Relaxed structures: Im-3m Mo(110) on Pm-3m CoAl(110)

3 cells of Mo(110) on 2 of CoAl(110), with [1-1-1] along [001]; the film is strained by +3.3% and +3.3% in the plane and −2.6% along its normal. The learned potential PET-MAD placed the film on the substrate, for up to three pairs of terminations. DFT then relaxed up to 6 Å on each side of the interface, with the rest of the substrate held and the rest of the film rigid, and the same atoms of each slab alone.

The interface (Al12Co12Mo18), relaxed in r2SCAN+rVV10:
42
Lattice="2.8165 0 0 0 7.9663 0 0 0 36" pbc="T T F"
Al 1.409 0.005 6.541
Al 1.409 3.988 6.541
Co 0.001 1.994 6.7
Co 0.001 5.978 6.7
Co 0.001 -0.001 8.637
Al 1.408 1.991 8.591
Co 0.001 3.982 8.637
Al 1.408 5.974 8.591
Al 1.408 0 10.584
Co 0 1.992 10.594
Al 1.408 3.983 10.584
Co 0 5.975 10.594
Co 2.814 0.002 12.586
Al 1.409 1.991 12.577
Co 0.003 3.98 12.586
Al 1.409 5.974 12.571
Co 0.001 5.974 14.543
Co 0 1.991 14.569
Al 1.425 3.986 14.59
Al 1.393 7.962 14.59
Al 1.41 5.974 16.546
Al 1.407 1.991 16.552
Co 0.047 3.999 16.61
Co 2.771 7.949 16.61
Mo 1.01 0.593 18.818
Mo 1.819 3.38 18.819
Mo 0.004 5.97 18.834
Mo 0.006 1.986 20.945
Mo 0.941 4.628 20.955
Mo 1.887 7.312 20.955
Mo 0.943 0.658 23.094
Mo 1.885 3.314 23.094
Mo 0.006 5.969 23.105
Mo 0.005 1.986 25.258
Mo 0.944 4.642 25.258
Mo 1.883 7.297 25.258
Mo 0.948 0.657 27.449
Mo 1.887 3.313 27.449
Mo 0.009 5.968 27.449
Mo 0.008 1.985 29.482
Mo 0.947 4.64 29.482
Mo 1.886 7.296 29.482

The strained slab of Im-3m Mo(110) alone (Mo18), relaxed in r2SCAN+rVV10:
18
Lattice="2.8165 0 0 0 7.9663 0 0 0 24" pbc="T T F"
Mo 0.942 0.662 6.724
Mo 1.881 3.317 6.724
Mo 0.003 5.973 6.724
Mo 0.002 1.989 8.739
Mo 0.941 4.645 8.739
Mo 1.88 7.3 8.74
Mo 0.941 0.662 10.919
Mo 1.88 3.318 10.919
Mo 0.002 5.973 10.919
Mo 0.002 1.99 13.069
Mo 0.94 4.646 13.069
Mo 1.879 7.301 13.069
Mo 0.945 0.662 15.26
Mo 1.883 3.317 15.26
Mo 0.006 5.973 15.26
Mo 0.004 1.989 17.293
Mo 0.943 4.645 17.293
Mo 1.882 7.3 17.293
